Relaxed surfaces of PtO (P42/mmc)

Miller indices refer to the conventional cell with roughly a = 3.2 Å, c = 5.4 Å. A slab's termination, or an adsorbate's site, needn't be the most stable one. Unless it was free, the lattice is the bulk crystal's, which may come from another functional.

A (210) slab (32 O and 32 Pt atoms), relaxed in r2SCAN+rVV10:
64
Lattice="6.9516 0 0 0 10.5439 0 0 0 25.3426" pbc="T T F"
O 2.966 6.552 7.302
O 2.757 1.397 7.507
Pt 4.952 6.708 7.477
Pt 1.792 5.111 8.129
Pt 1.692 10.504 8.186
O 6.935 6.599 8.461
Pt 3.153 8.186 8.491
O 0.103 9.269 8.531
O 0.109 1.258 8.591
Pt 3.171 2.883 8.584
O 0.184 3.999 8.607
Pt 5.726 10.536 9.313
Pt 5.795 5.253 9.422
Pt 0.693 7.916 9.805
Pt 0.702 2.612 9.9
O 4.209 9.258 9.927
O 4.276 1.283 9.964
O 4.272 3.97 9.994
O 4.302 6.476 10.101
Pt 2.883 0.012 10.689
Pt 2.893 5.249 10.74
O 1.422 1.295 11.344
Pt 4.915 2.606 11.294
O 1.402 3.952 11.33
O 1.416 6.566 11.281
Pt 4.883 7.909 11.283
O 1.412 9.222 11.282
Pt 0.025 5.263 11.998
Pt 0.035 10.53 12.016
Pt 2.085 7.904 12.642
O 5.578 1.283 12.684
Pt 2.086 2.64 12.701
O 5.563 3.961 12.684
O 5.559 6.583 12.658
O 5.544 9.261 12.659
Pt 4.136 0.014 13.326
Pt 4.146 5.281 13.345
O 2.769 6.592 14.013
Pt 6.208 7.938 14.049
O 2.749 9.249 13.999
O 2.759 1.322 14.061
Pt 6.239 2.635 14.06
O 2.755 3.978 14.062
Pt 1.278 5.294 14.603
Pt 1.288 10.531 14.653
O 6.821 4.067 15.242
O 6.851 6.573 15.349
O 6.913 1.286 15.415
Pt 3.469 7.932 15.442
O 6.846 9.261 15.379
Pt 3.478 2.628 15.538
Pt 5.327 5.291 15.92
Pt 5.396 0.008 16.029
O 3.987 6.545 16.736
O 4.068 1.275 16.811
Pt 1 7.661 16.758
O 4.062 9.286 16.752
Pt 1.018 2.358 16.852
O 4.188 3.945 16.882
Pt 2.479 0.04 17.157
Pt 2.379 5.433 17.214
O 1.414 9.147 17.836
Pt 6.17 3.836 17.866
O 1.205 3.992 18.041

A (210) slab (16 O and 16 Pt atoms), relaxed in r2SCAN+rVV10 with the first 12 atoms held:
32
Lattice="5.2719 0 0 0 6.9516 0 0 0 24.6475" pbc="T T F"
Pt 2.636 2.085 10.586
O 1.318 5.561 10.586
O 3.954 5.561 10.586
Pt 0 4.171 11.281
O 1.318 2.781 11.976
O 3.954 2.781 11.976
Pt 2.636 6.256 11.976
Pt 0 1.39 12.671
O 1.318 0 13.366
O 3.954 0 13.366
Pt 2.636 3.476 13.366
Pt 0 5.561 14.062
Pt 0 5.709 7.684
O 1.304 4.13 7.815
O 3.968 4.13 7.815
Pt 2.636 6.948 8.019
Pt 0 2.838 8.58
Pt 2.636 4.692 9.164
O 1.304 1.433 9.254
O 3.968 1.433 9.254
Pt 0 0.081 9.987
O 1.312 4.178 14.737
O 3.96 4.178 14.737
Pt 2.636 0.7 14.771
Pt 0 2.737 15.399
O 1.302 1.394 16.134
O 3.97 1.394 16.134
Pt 2.636 5.061 16.138
Pt 0 6.864 16.827
Pt 2.636 2.692 17.172
O 1.429 5.84 17.429
O 3.843 5.84 17.429

A (001) slab (12 O and 12 Pt atoms), relaxed in r2SCAN+rVV10:
24
Lattice="3.1089 0 0 0 6.2177 0 0 0 30.0358" pbc="T T F"
Pt 0 1.554 8.228
O 0 3.473 8.426
O 0 5.854 8.426
Pt 1.554 3.354 9.715
Pt 1.554 5.973 9.715
O 0 3.145 11.068
O 0 6.181 11.068
Pt 0 1.554 12.353
Pt 0 4.663 12.407
O 0 0.018 13.702
O 0 3.091 13.702
Pt 1.554 0 15.018
Pt 1.554 3.109 15.018
O 0 3.127 16.334
O 0 6.2 16.334
Pt 0 1.554 17.629
Pt 0 4.663 17.683
O 0 0.036 18.967
O 0 3.073 18.967
Pt 1.554 0.245 20.321
Pt 1.554 2.864 20.321
O 0 0.364 21.609
O 0 2.745 21.609
Pt 0 4.663 21.808

A (101) slab (12 O and 12 Pt atoms), relaxed in r2SCAN+rVV10:
24
Lattice="3.1089 0 0 0 6.1203 0 0 0 28.9486" pbc="T T F"
O 0 3.354 7.153
Pt 0 1.488 7.731
Pt 1.554 4.436 7.839
O 0 5.636 8.448
O 0 1.781 9.864
Pt 0 5.986 10.446
Pt 1.554 2.912 10.502
O 0 4.064 11.139
O 0 0.228 12.473
Pt 1.554 1.363 13.146
Pt 0 4.431 13.135
O 0 2.506 13.81
O 0 4.8 15.139
Pt 0 2.876 15.813
Pt 1.554 5.944 15.803
O 0 0.958 16.475
O 0 3.242 17.809
Pt 1.554 4.394 18.447
Pt 0 1.321 18.502
O 0 5.525 19.085
O 0 1.671 20.501
Pt 1.554 2.871 21.11
Pt 0 5.819 21.218
O 0 3.953 21.795

A (211) slab (16 O and 16 Pt atoms), relaxed in r2SCAN+rVV10:
32
Lattice="6.1203 0 0 -2.962 6.1927 0 0 0 24.3027" pbc="T T F"
O -2.148 5.765 7.334
Pt 2.172 5.469 7.763
Pt 3.689 1.342 7.919
O 0.398 4.521 7.878
O 2.756 3.264 8.441
Pt -0.883 5.756 8.788
Pt 0.843 2.883 8.908
O -1.045 2.295 9.231
O 1.109 1.05 9.855
Pt 3.85 3.574 10.1
Pt 5.326 0.524 10.24
O 0.428 6.017 10.523
O 2.694 4.916 11.154
Pt 2.268 1.178 11.487
Pt 0.792 4.31 11.527
O -1.132 3.718 11.817
O 1.132 2.525 12.486
Pt -0.792 1.933 12.775
Pt -2.268 5.065 12.815
O 3.426 1.327 13.149
O 5.692 0.225 13.779
Pt 0.795 5.719 14.063
Pt 2.27 2.669 14.202
O -1.109 5.193 14.447
O 1.045 3.948 15.072
Pt -0.843 3.359 15.395
Pt 0.883 0.487 15.515
O 3.365 2.979 15.861
O -0.398 1.722 16.425
Pt 2.431 4.901 16.383
Pt 3.948 0.774 16.54
O 2.148 0.478 16.969

A (110) slab (28 O and 28 Pt atoms), relaxed in r2SCAN+rVV10:
56
Lattice="5.2719 0 0 0 8.7932 0 0 0 29.6081" pbc="T T F"
O 1.318 0.004 7.498
O 3.954 4.4 7.498
Pt 2.83 0.726 8.405
Pt 0.19 3.67 8.409
Pt 2.442 5.123 8.405
Pt 5.082 8.066 8.409
O 1.338 2.242 9.344
O 3.974 2.158 9.341
O 1.298 6.555 9.341
O 3.934 6.638 9.344
Pt 0.023 1.179 10.452
Pt 2.66 3.22 10.451
Pt 5.249 5.576 10.452
Pt 2.612 7.617 10.451
O 3.953 0 11.54
O 1.318 4.397 11.54
O 1.317 0.001 11.554
O 3.955 4.398 11.554
Pt 2.639 1.085 12.622
Pt 0.004 3.312 12.622
Pt 2.633 5.482 12.622
Pt 5.268 7.709 12.622
O 1.32 2.197 13.715
O 3.956 2.2 13.714
O 1.316 6.596 13.714
O 3.952 6.594 13.715
Pt 0 1.099 14.804
Pt 2.637 3.297 14.804
Pt 0 5.496 14.804
Pt 2.635 7.694 14.804
O 3.952 0.001 15.894
O 1.32 4.398 15.894
O 3.956 4.395 15.894
O 1.316 8.792 15.894
Pt 2.633 1.113 16.986
Pt 0.004 3.283 16.987
Pt 2.639 5.51 16.986
Pt 5.268 7.68 16.987
O 1.318 2.198 18.068
O 3.955 2.197 18.054
O 1.317 6.594 18.054
O 3.953 6.594 18.068
Pt 5.249 1.019 19.156
Pt 2.66 3.375 19.157
Pt 0.023 5.416 19.156
Pt 2.612 7.772 19.157
O 1.298 0.04 20.267
O 1.338 4.353 20.264
O 3.974 4.437 20.267
O 3.934 8.75 20.264
Pt 2.442 1.472 21.203
Pt 0.19 2.925 21.199
Pt 2.83 5.869 21.203
Pt 5.082 7.322 21.199
O 3.954 2.195 22.11
O 1.318 6.591 22.11
